Relaxed point defects in GeSi7 (P63mc)

Each is one defect in a periodic cell, named by the atoms that it adds and removes. Nearby atoms may have rearranged, and its site needn't be the most stable one. Unless it was free, the lattice is the bulk crystal's, which may come from another functional.

One Ge vacancy (Ge5Si42, charge +2), loosely relaxed in r2SCAN+rVV10:
47
Lattice="3.8421 -6.6547 6.359 -7.6842 0 6.359 -3.8421 -6.6547 -6.359" pbc="T T T"
Si -3.847 -4.48 -3.237
Si -1.91 -7.784 -3.139
Si -5.702 -7.761 -0.823
Si -1.842 -7.737 -0.771
Si -3.81 -4.479 -0.837
Si -1.909 -12.17 -0.005
Si -3.774 -8.868 0.047
Si -5.731 -5.566 -0.004
Si -9.577 -5.534 0.034
Si -1.86 -5.51 0.014
Ge -3.835 -2.215 0.014
Si -1.905 -12.249 2.354
Si -7.69 -8.877 2.374
Si -3.864 -8.867 2.407
Si -0.02 -8.885 2.386
Si -9.593 -5.574 2.396
Si -5.739 -5.557 2.375
Si -1.951 -5.529 2.37
Si -3.842 -2.226 2.417
Si 0.007 -2.198 2.385
Si -1.946 -7.747 3.137
Si -7.677 -11.086 3.198
Ge -3.836 -11.121 3.183
Si -5.799 -7.77 3.192
Ge -7.671 -4.419 3.181
Si -3.856 -4.45 3.186
Ge -0.017 -4.43 3.203
Si -1.911 -1.126 3.181
Si 1.951 -7.761 5.513
Si -1.948 -7.748 5.534
Si -3.865 -4.506 5.533
Si -5.794 -1.091 5.513
Si -7.644 -11.124 5.566
Si -3.808 -11.112 5.595
Si -5.882 -7.775 5.562
Si -7.655 -4.391 5.586
Si -0.008 -4.432 5.607
Si -3.916 -8.874 6.329
Ge -3.846 -2.222 6.347
Si -5.802 -5.546 6.393
Si -1.937 -5.54 6.363
Si -7.671 -2.182 6.376
Si -3.832 -8.843 8.695
Si -1.943 -5.565 8.737
Si -5.751 -5.532 8.757
Si -5.755 -7.761 9.484
Si -1.929 -7.766 9.523

One Ge vacancy (Ge5Si42, charge -2), relaxed in r2SCAN+rVV10:
47
Lattice="3.8421 -6.6547 6.359 -7.6842 0 6.359 -3.8421 -6.6547 -6.359" pbc="T T T"
Si -5.739 -7.753 -3.202
Si -3.832 -4.439 -3.121
Si -1.727 -8.111 -0.821
Si -5.723 -7.773 -0.839
Si -3.754 -4.559 -0.769
Si -1.77 -11.97 -0.019
Si -3.82 -8.891 -0.03
Si -1.832 -5.773 -0.014
Si -5.746 -5.574 0.01
Ge -3.774 -2.214 0.02
Si -0.011 -2.213 -0.016
Si 0.019 -8.977 2.171
Si -1.877 -12.196 2.349
Si -7.678 -8.859 2.316
Si -3.829 -8.864 2.347
Si 0.008 -2.219 2.348
Si -9.644 -5.564 2.363
Si -5.745 -5.598 2.374
Si -1.926 -5.633 2.352
Si -3.841 -2.22 2.434
Ge -3.836 -11.103 3.195
Si -9.607 -7.79 3.171
Si -5.748 -7.804 3.19
Si -1.868 -7.846 3.152
Si 1.876 -7.801 3.155
Ge -7.69 -4.45 3.187
Si -3.835 -4.484 3.161
Ge -0.003 -4.469 3.184
Si -7.703 -10.975 3.347
Si -1.931 -7.79 5.54
Si 1.992 -7.633 5.537
Si -3.915 -4.542 5.529
Si -5.869 -0.949 5.545
Si -3.835 -11.111 5.617
Si -5.937 -8.086 5.561
Si -7.669 -4.493 5.603
Si -0.012 -4.472 5.615
Si -7.693 -10.132 5.8
Si -3.85 -8.876 6.343
Ge -3.911 -2.19 6.284
Si -5.925 -11.95 6.353
Si -5.81 -5.739 6.367
Si -1.956 -5.557 6.379
Si -3.847 -8.85 8.725
Si -5.692 -5.563 8.762
Si -1.995 -5.508 8.77
Si -1.948 -7.733 9.543

One Ge vacancy (Ge5Si42, charge -4), loosely relaxed in r2SCAN+rVV10:
47
Lattice="3.8421 -6.6547 6.359 -7.6842 0 6.359 -3.8421 -6.6547 -6.359" pbc="T T T"
Si -5.735 -7.743 -3.188
Si -1.891 -7.763 -3.088
Si -5.677 -7.764 -0.812
Si -3.804 -4.497 -0.812
Si -1.487 -8.006 -0.671
Si -1.804 -12.118 -0.044
Si -3.691 -8.812 -0.034
Si -1.902 -5.702 -0.037
Si -5.758 -5.545 -0.005
Ge -3.846 -2.234 0.01
Si -0.006 -8.864 2.095
Si -1.866 -12.187 2.345
Si -7.681 -8.877 2.363
Si -3.836 -8.817 2.359
Si -9.653 -5.578 2.359
Si -5.746 -5.595 2.375
Si -1.934 -5.6 2.351
Si -3.839 -2.224 2.428
Si 0.044 -2.179 2.374
Ge -3.837 -11.076 3.185
Si 0.011 -11.012 3.168
Si -1.865 -7.808 3.181
Si 1.841 -7.797 3.177
Si -3.837 -4.469 3.179
Ge -7.698 -4.434 3.185
Ge 0.008 -4.441 3.183
Si -7.697 -11.068 3.257
Si -5.773 -7.79 3.261
Si -3.871 -4.512 5.549
Si -5.791 -1.046 5.546
Si -3.869 -11.073 5.619
Si -1.99 -7.771 5.558
Si 1.947 -7.7 5.553
Si -7.679 -4.462 5.622
Si 0.035 -4.415 5.616
Si -7.677 -10.626 5.659
Si -6.174 -8.001 5.674
Si -5.878 -12.125 6.319
Si -3.987 -8.812 6.323
Si -5.781 -5.704 6.331
Ge -3.829 -2.236 6.317
Si -1.919 -5.548 6.354
Si -7.684 -2.21 6.354
Si -3.884 -8.838 8.708
Si -5.711 -5.583 8.722
Si -1.967 -5.535 8.732
Si -1.952 -7.754 9.532

One Ge vacancy (Ge5Si42, charge +1, atomic moments summing to 0.4 μB), loosely relaxed in r2SCAN+rVV10:
47
Lattice="3.8421 -6.6547 6.359 -7.6842 0 6.359 -3.8421 -6.6547 -6.359" pbc="T T T"
Si -5.742 -7.765 -3.181
Si -1.926 -7.772 -3.164
Si -5.733 -7.762 -0.819
Si -1.871 -7.82 -0.813
Si -3.811 -4.473 -0.831
Si -1.902 -12.135 -0.004
Si -3.826 -8.865 0.031
Si -5.738 -5.567 0.008
Si -1.89 -5.575 -0.011
Ge -3.822 -2.207 0.007
Si 0.003 -2.204 0.006
Si 0.078 -8.871 2.279
Si -1.885 -12.221 2.354
Si -7.688 -8.863 2.385
Si -3.857 -8.852 2.401
Si -9.611 -5.57 2.376
Si -5.731 -5.586 2.398
Si -1.944 -5.557 2.352
Si -3.83 -2.22 2.417
Si 0.01 -2.195 2.367
Si 0.013 -11.089 3.131
Si -1.891 -7.776 3.1
Si -7.672 -11.069 3.204
Ge -3.827 -11.103 3.185
Si -3.84 -4.456 3.185
Ge -7.674 -4.433 3.176
Ge -0.017 -4.43 3.196
Si -5.797 -7.793 3.263
Si -1.939 -7.764 5.503
Si 1.964 -7.736 5.531
Si -3.884 -4.508 5.542
Si -5.817 -1.071 5.531
Si -3.815 -11.104 5.599
Si -7.672 -11.004 5.572
Si -7.678 -4.431 5.583
Si -0.025 -4.431 5.606
Si -5.903 -7.856 5.673
Si -3.88 -8.872 6.347
Si -5.773 -12.143 6.377
Si -5.813 -5.577 6.402
Si -1.947 -5.557 6.352
Ge -3.874 -2.214 6.352
Si -3.815 -8.846 8.714
Si -1.939 -5.56 8.733
Si -5.737 -5.535 8.765
Si -5.733 -7.756 9.519
Si -1.919 -7.759 9.537

One Ge vacancy (Ge5Si42, charge -1, atomic moments summing to 0.4 μB), loosely relaxed in r2SCAN+rVV10:
47
Lattice="3.8421 -6.6547 6.359 -7.6842 0 6.359 -3.8421 -6.6547 -6.359" pbc="T T T"
Si -1.931 -7.794 -3.184
Si -3.828 -4.462 -3.15
Si -1.739 -8.108 -0.816
Si -5.729 -7.772 -0.84
Si -3.753 -4.542 -0.782
Si -1.789 -11.989 -0.037
Si -3.835 -8.886 -0.021
Si -1.836 -5.763 -0.027
Si -5.741 -5.578 0.005
Ge -3.773 -2.209 0.017
Si 0.047 -8.966 2.207
Si -1.876 -12.208 2.337
Si -7.689 -8.86 2.334
Si -1.934 -5.617 2.341
Si 0.006 -2.221 2.348
Si -3.847 -8.864 2.361
Si -9.627 -5.572 2.361
Si -5.741 -5.599 2.381
Si -3.841 -2.221 2.43
Si -1.877 -7.834 3.12
Ge -3.829 -11.11 3.189
Si -5.773 -7.807 3.214
Ge -7.682 -4.451 3.185
Si -3.836 -4.48 3.161
Ge -0.015 -4.467 3.186
Si -1.899 -1.108 3.152
Si -7.71 -10.99 3.337
Si -1.919 -7.789 5.525
Si 1.997 -7.648 5.532
Si -3.907 -4.533 5.528
Si -5.867 -0.952 5.549
Si -3.832 -11.121 5.616
Si -5.923 -8.05 5.611
Si -7.672 -4.487 5.601
Si -0.024 -4.463 5.616
Si -7.712 -10.147 5.812
Si -3.837 -8.887 6.335
Si -7.689 -2.215 6.341
Ge -3.914 -2.191 6.294
Si -5.929 -11.953 6.352
Si -5.804 -5.705 6.371
Si -1.96 -5.562 6.379
Si -3.827 -8.856 8.717
Si -5.705 -5.551 8.766
Si -1.989 -5.519 8.782
Si -5.775 -7.794 9.505
Si -1.94 -7.742 9.548

One Ge vacancy (Ge5Si42, charge -3, atomic moments summing to 0.4 μB), loosely relaxed in r2SCAN+rVV10:
47
Lattice="3.8421 -6.6547 6.359 -7.6842 0 6.359 -3.8421 -6.6547 -6.359" pbc="T T T"
Si -5.739 -7.755 -3.201
Si -1.912 -7.782 -3.166
Si -3.836 -4.42 -3.141
Si -1.686 -8.064 -0.785
Si -5.712 -7.774 -0.833
Si -3.787 -4.533 -0.783
Si -1.756 -12.012 -0.035
Si -3.789 -8.877 -0.033
Si -1.867 -5.749 -0.03
Si -5.753 -5.568 0.004
Ge -3.804 -2.22 0.013
Si 0.018 -8.952 2.152
Si -1.876 -12.199 2.342
Si -7.678 -8.879 2.337
Si -3.83 -8.855 2.35
Si -1.927 -5.629 2.346
Si -9.651 -5.572 2.356
Si -5.742 -5.598 2.372
Si -3.845 -2.224 2.43
Si 0.019 -2.213 2.353
Ge -3.838 -11.101 3.194
Si -5.755 -7.801 3.207
Si -1.862 -7.842 3.158
Si 1.866 -7.799 3.166
Ge -7.694 -4.451 3.186
Si -3.83 -4.479 3.165
Ge 0.002 -4.468 3.181
Si -7.705 -11.012 3.343
Si -1.948 -7.787 5.543
Si 1.979 -7.645 5.549
Si -3.884 -4.527 5.535
Si -3.857 -11.111 5.623
Si -5.983 -8.045 5.591
Si -7.674 -4.489 5.608
Si 0.014 -4.464 5.616
Si -5.837 -0.974 5.555
Si -7.691 -10.18 5.807
Si -5.935 -12.001 6.335
Si -3.886 -8.868 6.336
Si -5.79 -5.726 6.346
Si -7.689 -2.216 6.342
Ge -3.875 -2.207 6.298
Si -1.939 -5.556 6.372
Si -3.859 -8.85 8.722
Si -5.691 -5.57 8.743
Si -1.995 -5.516 8.759
Si -1.951 -7.74 9.545

One Si vacancy (Ge6Si41, charge +2), loosely relaxed in r2SCAN+rVV10:
47
Lattice="3.8421 -6.6547 6.359 -7.6842 0 6.359 -3.8421 -6.6547 -6.359" pbc="T T T"
Si -1.952 -7.765 -3.178
Si -3.812 -4.424 -3.171
Si -5.74 -7.79 -0.761
Si -1.95 -7.77 -0.81
Si -3.816 -4.433 -0.777
Si -5.75 -5.544 -0.054
Si -3.835 -8.889 0.018
Ge -0.004 -8.88 0.001
Si -1.905 -5.557 -0.036
Si -9.616 -5.541 0.036
Si -2.027 -5.557 2.326
Si -1.881 -12.199 2.369
Si -7.713 -8.852 2.398
Si 0.009 -8.854 2.417
Si -3.862 -8.795 2.373
Si -9.518 -5.545 2.401
Si -3.903 -2.173 2.404
Si -0.015 -2.201 2.372
Ge -7.401 -4.519 3.136
Si -7.692 -11.092 3.213
Ge -3.849 -11.094 3.204
Si -5.802 -7.78 3.194
Si -1.929 -7.75 3.173
Si -3.956 -4.415 3.164
Ge -0.041 -4.444 3.199
Si -1.945 -1.111 3.198
Si 1.96 -7.759 5.548
Si -5.748 -7.741 5.545
Si -1.942 -7.735 5.532
Si -3.87 -4.478 5.521
Si -7.682 -11.122 5.565
Si -3.858 -11.075 5.631
Si -7.635 -4.453 5.568
Si -0.005 -4.448 5.599
Si -5.797 -1.077 5.556
Si -3.832 -8.838 6.347
Si -1.94 -5.543 6.345
Ge -0.002 -8.834 6.362
Si -5.755 -5.555 6.408
Si 1.929 -5.555 6.365
Si -7.68 -2.219 6.35
Ge -3.877 -2.231 6.352
Si -3.783 -8.864 8.704
Si -1.968 -5.529 8.712
Si -5.74 -5.576 8.753
Si -5.724 -7.813 9.556
Si -1.952 -7.716 9.554

One Si vacancy (Ge6Si41, charge -2), relaxed in r2SCAN+rVV10:
47
Lattice="3.8421 -6.6547 6.359 -7.6842 0 6.359 -3.8421 -6.6547 -6.359" pbc="T T T"
Si -3.866 -4.46 -3.166
Si -5.739 -7.748 -0.894
Si -1.945 -7.738 -0.831
Si -3.903 -4.538 -0.772
Si -1.907 -12.183 -0.022
Ge -7.675 -8.86 -0.006
Si -3.846 -8.84 -0.002
Si -1.932 -5.544 0.016
Ge -3.863 -2.272 0.016
Si -5.77 -5.681 0.221
Si -1.959 -12.177 2.346
Si 0.025 -8.857 2.401
Si -7.511 -8.589 2.405
Si -3.98 -8.586 2.361
Si -1.959 -5.555 2.391
Si -9.625 -5.528 2.389
Si -3.925 -2.401 2.428
Si 0.004 -2.181 2.353
Si -5.698 -6.759 2.823
Si -1.99 -1.161 3.118
Ge -3.894 -10.953 3.192
Si -7.614 -10.929 3.169
Si -1.917 -7.767 3.157
Si -9.601 -7.746 3.153
Ge -7.482 -4.702 3.16
Si -4.024 -4.743 3.196
Ge -0.005 -4.432 3.195
Si -5.781 -1.13 3.169
Si -5.708 -7.618 5.346
Si -7.66 -11.07 5.531
Si -1.941 -7.761 5.542
Si -5.786 -1.084 5.536
Si -3.788 -11.118 5.633
Si 1.939 -7.768 5.565
Si -7.687 -4.453 5.584
Si -3.849 -4.471 5.554
Si -0.009 -4.42 5.604
Ge -7.631 -8.803 6.316
Si -3.881 -8.846 6.323
Si -5.768 -12.186 6.364
Si -1.934 -5.554 6.371
Si -5.759 -5.534 6.436
Si -7.675 -2.225 6.352
Si -3.804 -8.972 8.714
Si -1.944 -5.538 8.737
Si -5.671 -5.506 8.784
Si -5.696 -7.794 9.556

One Si vacancy (Ge6Si41, charge -4), loosely relaxed in r2SCAN+rVV10:
47
Lattice="3.8421 -6.6547 6.359 -7.6842 0 6.359 -3.8421 -6.6547 -6.359" pbc="T T T"
Si -3.811 -4.465 -3.191
Si -5.741 -7.652 -0.806
Si -1.955 -7.727 -0.807
Si -3.906 -4.511 -0.817
Ge -7.657 -8.878 0.019
Si -3.869 -8.835 0.02
Si -9.57 -5.539 0.019
Si -1.935 -5.515 0.014
Ge -3.853 -2.254 0.019
Si -5.741 -5.54 0.283
Si -1.894 -12.223 2.357
Si -0.014 -8.872 2.426
Si -3.941 -8.768 2.404
Si -9.511 -5.508 2.404
Si -2.076 -5.503 2.403
Si 0.004 -2.179 2.376
Si -7.59 -8.808 2.465
Si -3.853 -2.346 2.456
Si -5.765 -7.365 3.089
Ge -7.259 -4.691 3.056
Si -4.21 -4.645 3.065
Si -7.682 -11.064 3.177
Ge -3.843 -11.041 3.175
Si -9.592 -7.739 3.168
Si -1.962 -7.733 3.167
Ge -0.041 -4.445 3.182
Si -1.945 -1.118 3.176
Si -7.655 -11.108 5.55
Si 1.945 -7.766 5.548
Si -5.72 -7.729 5.481
Si -7.673 -4.457 5.529
Si -3.868 -4.452 5.465
Si -5.775 -1.088 5.549
Si -3.752 -11.123 5.598
Si -1.956 -7.75 5.551
Si -0.013 -4.418 5.604
Si 1.933 -5.548 6.348
Si -3.86 -8.884 6.375
Ge -7.67 -8.845 6.361
Si -5.754 -5.55 6.402
Si -1.965 -5.534 6.355
Si -7.674 -2.237 6.359
Si -1.944 -5.56 8.73
Si -3.828 -8.976 8.762
Si -5.747 -5.577 8.761
Si -5.738 -7.793 9.535
Si -1.93 -7.779 9.52

One Si vacancy (Ge6Si41, charge +1, atomic moments summing to 0.4 μB), loosely relaxed in r2SCAN+rVV10:
47
Lattice="3.8421 -6.6547 6.359 -7.6842 0 6.359 -3.8421 -6.6547 -6.359" pbc="T T T"
Si -1.958 -7.767 -3.184
Si -5.778 -7.747 -3.163
Si -3.837 -4.439 -3.136
Si -1.963 -7.758 -0.812
Si -5.758 -7.742 -0.762
Si -3.873 -4.464 -0.73
Si -3.857 -8.862 0.024
Ge -0.008 -8.873 -0.002
Si -1.909 -5.547 -0.035
Si -5.835 -5.54 0.094
Si -1.95 -5.552 2.338
Si -1.901 -12.186 2.372
Si 0.016 -8.868 2.424
Si -7.698 -8.83 2.403
Si -3.88 -8.757 2.382
Si -9.58 -5.55 2.392
Si -3.859 -2.21 2.423
Si -0.013 -2.213 2.365
Ge -7.424 -4.622 3.023
Si -7.663 -11.083 3.198
Ge -3.864 -11.072 3.198
Si -1.914 -7.75 3.17
Si -5.816 -7.657 3.171
Si -3.862 -4.454 3.192
Ge 0.002 -4.453 3.199
Si 1.956 -7.76 5.546
Si -5.751 -7.716 5.537
Si -1.938 -7.737 5.536
Si -7.635 -4.472 5.505
Si -3.838 -4.465 5.541
Si -7.693 -11.115 5.551
Si -3.876 -11.081 5.613
Si -0.008 -4.432 5.605
Si -5.8 -1.085 5.55
Si -3.843 -8.841 6.335
Si -7.683 -2.242 6.331
Si -5.802 -12.201 6.383
Ge 0 -8.854 6.372
Si -5.746 -5.533 6.395
Si -1.932 -5.546 6.361
Si 1.92 -5.548 6.364
Ge -3.869 -2.225 6.359
Si -3.78 -8.902 8.696
Si -5.706 -5.569 8.743
Si -1.954 -5.55 8.722
Si -5.71 -7.815 9.547
Si -1.934 -7.758 9.546

One Si vacancy (Ge6Si41, charge -1, atomic moments summing to 0.5 μB), loosely relaxed in r2SCAN+rVV10:
47
Lattice="3.8421 -6.6547 6.359 -7.6842 0 6.359 -3.8421 -6.6547 -6.359" pbc="T T T"
Si -3.874 -4.458 -3.156
Si -5.744 -7.76 -0.864
Si -1.953 -7.746 -0.823
Si -3.899 -4.527 -0.748
Si -1.907 -12.183 -0.021
Ge -7.684 -8.867 0.003
Si -3.853 -8.847 0.016
Si -1.918 -5.542 0.001
Ge -3.856 -2.26 0.027
Si -5.799 -5.658 0.202
Si -1.957 -12.179 2.347
Si 0.032 -8.863 2.397
Si -7.514 -8.597 2.413
Si -3.959 -8.605 2.388
Si -9.641 -5.546 2.388
Si -1.947 -5.548 2.382
Si -3.923 -2.394 2.439
Si -0.004 -2.188 2.356
Si -5.693 -6.781 2.842
Ge -7.509 -4.672 3.119
Si -1.994 -1.15 3.133
Ge -3.895 -10.969 3.188
Si -7.614 -10.936 3.164
Si -9.61 -7.759 3.157
Si -1.902 -7.755 3.157
Si -4.021 -4.742 3.187
Ge 0.002 -4.432 3.193
Si -5.779 -1.125 3.172
Si -5.701 -7.627 5.361
Si -7.668 -11.075 5.525
Si -1.928 -7.757 5.541
Si -3.837 -4.47 5.545
Si -5.786 -1.086 5.541
Si -3.814 -11.112 5.63
Si 1.939 -7.766 5.564
Si -7.666 -4.452 5.563
Si -0.007 -4.424 5.605
Ge -7.634 -8.81 6.302
Si -3.868 -8.838 6.314
Si -7.677 -2.222 6.344
Si -5.784 -12.187 6.365
Si -1.928 -5.551 6.369
Si -5.748 -5.523 6.419
Si -3.803 -8.946 8.707
Si -1.946 -5.542 8.735
Si -5.666 -5.512 8.774
Si -5.699 -7.79 9.555

One Si vacancy (Ge6Si41, charge -3, atomic moments summing to 0.4 μB), loosely relaxed in r2SCAN+rVV10:
47
Lattice="3.8421 -6.6547 6.359 -7.6842 0 6.359 -3.8421 -6.6547 -6.359" pbc="T T T"
Si -3.849 -4.456 -3.175
Si -5.736 -7.719 -0.873
Si -1.942 -7.736 -0.83
Si -3.907 -4.527 -0.788
Si -1.905 -12.187 -0.019
Ge -7.665 -8.863 0.007
Si -3.849 -8.836 0.005
Si -1.935 -5.536 0.014
Ge -3.863 -2.264 0.022
Si -5.764 -5.64 0.231
Si -1.93 -12.185 2.35
Si 0.011 -8.856 2.404
Si -7.503 -8.646 2.434
Si -3.989 -8.628 2.378
Si -9.598 -5.528 2.388
Si -1.987 -5.543 2.395
Si -3.897 -2.383 2.444
Si 0.008 -2.173 2.357
Si -5.703 -6.824 2.861
Ge -7.45 -4.675 3.133
Si -1.961 -1.137 3.131
Si -7.641 -10.96 3.159
Ge -3.878 -10.962 3.175
Si -1.937 -7.759 3.155
Si -9.584 -7.748 3.151
Si -4.064 -4.708 3.158
Ge -0.014 -4.428 3.188
Si -5.705 -7.649 5.36
Si -7.658 -11.079 5.529
Si -1.949 -7.758 5.543
Si -3.857 -4.461 5.529
Si -5.778 -1.085 5.537
Si -3.773 -11.114 5.615
Si 1.936 -7.762 5.558
Si -7.686 -4.449 5.569
Si -0.009 -4.417 5.603
Si -3.883 -8.854 6.343
Ge -7.631 -8.812 6.325
Si -5.753 -12.185 6.361
Si -5.76 -5.544 6.417
Si -1.944 -5.548 6.366
Si -7.676 -2.223 6.351
Si -3.824 -8.965 8.736
Si -1.944 -5.543 8.736
Si -5.705 -5.523 8.771
Si -5.725 -7.779 9.547
Si -1.937 -7.781 9.523

One interstitial Ge atom (Ge7Si42, charge -2), relaxed in r2SCAN+rVV10:
49
Lattice="3.8421 -6.6547 6.359 -7.6842 0 6.359 -3.8421 -6.6547 -6.359" pbc="T T T"
Si -1.946 -7.78 -3.19
Si -2.057 -7.715 -0.866
Si -5.718 -7.733 -0.83
Si -3.932 -4.418 -0.821
Si -9.643 -5.749 -0.06
Si -3.872 -8.869 0.017
Si -5.795 -5.547 -0.002
Si -2.051 -5.513 -0.031
Ge -0.123 -7.453 0.414
Si -9.697 -5.591 2.317
Si -1.98 -5.551 2.325
Si -0.018 -2.185 2.34
Si -1.923 -12.205 2.371
Si -7.712 -8.904 2.404
Si -3.868 -8.84 2.39
Si -5.784 -5.575 2.369
Si -3.868 -2.222 2.386
Si -0.014 -8.845 2.453
Ge -7.758 -4.456 3.148
Ge -3.887 -11.102 3.18
Si -0.033 -11.091 3.188
Si -5.813 -7.786 3.169
Si -1.955 -7.727 3.201
Si 1.905 -7.74 3.206
Si -3.882 -4.445 3.162
Ge -0.031 -4.426 3.164
Si -1.933 -1.1 3.165
Si -7.685 -11.275 5.477
Si -5.7 -7.739 5.523
Si -1.922 -7.74 5.546
Si -3.812 -4.441 5.524
Si -5.757 -1.248 5.489
Si -3.911 -11.127 5.597
Si 1.972 -7.735 5.555
Si -7.744 -4.466 5.566
Si -0.01 -4.435 5.589
Si -3.815 -8.878 6.309
Ge 0.009 -8.841 6.334
Si -1.933 -5.56 6.34
Si -5.734 -5.503 6.322
Si -7.688 -2.243 6.344
Ge -3.793 -2.248 6.35
Si 1.904 -5.552 6.367
Ge -6.495 -9.773 6.83
Si -3.909 -8.873 8.669
Si -5.779 -5.566 8.666
Si -1.975 -5.591 8.702
Si -1.977 -7.809 9.492
Si -3.872 -4.474 9.495

One interstitial Ge atom (Ge7Si42, charge -1, atomic moments summing to 0.4 μB), loosely relaxed in r2SCAN+rVV10:
49
Lattice="3.8421 -6.6547 6.359 -7.6842 0 6.359 -3.8421 -6.6547 -6.359" pbc="T T T"
Si -1.948 -7.774 -3.202
Si -3.881 -4.46 -3.178
Si -2.055 -7.723 -0.869
Si -5.73 -7.737 -0.83
Si -3.933 -4.414 -0.828
Si -9.636 -5.74 -0.065
Si -2.053 -5.514 -0.051
Si -3.876 -8.877 0.007
Si -5.79 -5.545 -0.002
Ge -0.126 -7.459 0.459
Si -9.683 -5.583 2.312
Si -1.981 -5.566 2.314
Si -0.02 -2.194 2.346
Si -1.932 -12.211 2.359
Si -7.714 -8.902 2.399
Si -3.879 -8.848 2.374
Si -5.776 -5.568 2.365
Si -3.863 -2.223 2.379
Si -0.009 -8.854 2.489
Ge -3.885 -11.102 3.177
Si -5.811 -7.776 3.163
Si -1.975 -7.742 3.191
Si 1.92 -7.737 3.212
Ge -7.745 -4.452 3.152
Si -3.872 -4.445 3.155
Ge -0.043 -4.435 3.16
Si -1.938 -1.103 3.161
Si -7.684 -11.271 5.477
Si -1.936 -7.752 5.541
Si -5.689 -7.715 5.519
Si -3.811 -4.449 5.516
Si -5.757 -1.242 5.492
Si -3.899 -11.129 5.591
Si 1.974 -7.725 5.558
Si -7.746 -4.458 5.566
Si -0.022 -4.442 5.579
Si -3.824 -8.889 6.337
Ge 0.009 -8.839 6.329
Si -1.941 -5.57 6.34
Si -5.746 -5.494 6.329
Ge -3.798 -2.256 6.348
Si -7.691 -2.242 6.346
Si 1.901 -5.542 6.361
Ge -6.487 -9.753 6.845
Si -3.895 -8.868 8.688
Si -5.781 -5.561 8.683
Si -1.975 -5.586 8.704
Si -1.96 -7.8 9.496
Si -3.869 -4.466 9.5

One interstitial Si atom (Ge6Si43, charge -2), loosely relaxed in r2SCAN+rVV10:
49
Lattice="3.8421 -6.6547 6.359 -7.6842 0 6.359 -3.8421 -6.6547 -6.359" pbc="T T T"
Si -1.945 -7.771 -3.182
Si -2.008 -7.75 -0.844
Si -5.71 -7.734 -0.829
Si -3.911 -4.445 -0.821
Si -9.634 -5.745 -0.058
Si -3.865 -8.869 0.024
Si -5.79 -5.547 -0.002
Si -2.015 -5.545 -0.021
Si -0.113 -7.477 0.39
Si -9.699 -5.578 2.321
Si -1.977 -5.548 2.331
Si -0.014 -2.181 2.343
Si -1.913 -12.197 2.369
Si -7.719 -8.898 2.397
Si -3.876 -8.835 2.398
Si -0.025 -8.803 2.423
Si -5.783 -5.57 2.368
Si -3.866 -2.219 2.393
Ge -7.755 -4.449 3.147
Ge -3.883 -11.1 3.178
Si -0.032 -11.06 3.182
Si -5.825 -7.777 3.174
Si -1.964 -7.72 3.204
Si 1.902 -7.732 3.204
Si -3.879 -4.442 3.166
Ge -0.03 -4.422 3.169
Si -1.929 -1.094 3.165
Si -7.684 -11.284 5.471
Si -5.751 -7.731 5.533
Si -3.81 -4.451 5.529
Si -5.754 -1.244 5.489
Si -3.905 -11.122 5.595
Si -1.916 -7.759 5.551
Si 1.966 -7.743 5.555
Si -7.737 -4.471 5.567
Si -0.012 -4.437 5.593
Si -3.838 -8.87 6.303
Ge 0.014 -8.867 6.342
Si -1.93 -5.572 6.339
Si -5.741 -5.508 6.328
Ge -3.788 -2.252 6.345
Si -7.685 -2.244 6.344
Si 1.904 -5.559 6.365
Ge -6.517 -9.77 6.834
Si -3.913 -8.866 8.664
Si -5.782 -5.562 8.669
Si -1.973 -5.589 8.702
Si -1.98 -7.805 9.492
Si -3.872 -4.469 9.489

One interstitial Si atom (Ge6Si43, charge -4), loosely relaxed in r2SCAN+rVV10:
49
Lattice="3.8421 -6.6547 6.359 -7.6842 0 6.359 -3.8421 -6.6547 -6.359" pbc="T T T"
Si -3.844 -4.464 -3.159
Si -5.741 -7.773 -3.144
Si -5.689 -7.819 -0.771
Si -1.886 -7.7 -0.79
Si -3.863 -4.505 -0.78
Si -1.873 -12.184 0.006
Si -9.609 -5.591 -0.032
Si -5.74 -5.648 0.038
Ge -3.82 -2.252 0.041
Si -0.057 -2.082 0.01
Si -3.751 -8.821 0.065
Si -1.941 -5.515 0.066
Si -9.64 -5.549 2.329
Si -1.897 -12.234 2.368
Si -0.014 -8.884 2.44
Si -3.798 -8.84 2.433
Si -5.757 -5.579 2.407
Si -1.901 -5.541 2.437
Si 0.01 -2.137 2.371
Si -7.645 -8.856 2.457
Si -3.815 -2.271 2.475
Ge -3.85 -11.134 3.162
Si -1.884 -7.756 3.234
Si -9.59 -7.725 3.188
Si -5.707 -7.749 3.242
Si 1.902 -7.75 3.153
Si -3.847 -4.51 3.25
Ge -7.729 -4.389 3.155
Ge 0.051 -4.378 3.23
Si -5.751 -1.136 3.165
Si -7.657 -11.129 5.515
Si 1.895 -7.703 5.52
Si -7.901 -4.25 5.548
Si -5.782 -1.113 5.538
Si -3.793 -11.264 5.563
Si -1.926 -7.762 5.602
Si -5.667 -7.696 5.623
Si -3.897 -4.602 5.627
Si 0.139 -4.343 5.637
Si -3.798 -9.039 6.299
Si -1.804 -5.482 6.315
Si -6.09 -5.422 6.321
Ge -7.65 -8.864 6.368
Ge -3.841 -2.275 6.386
Si -3.975 -6.647 7.097
Si -3.842 -8.796 8.648
Si -5.78 -5.563 8.627
Si -1.969 -5.591 8.655
Si -3.871 -4.459 9.499
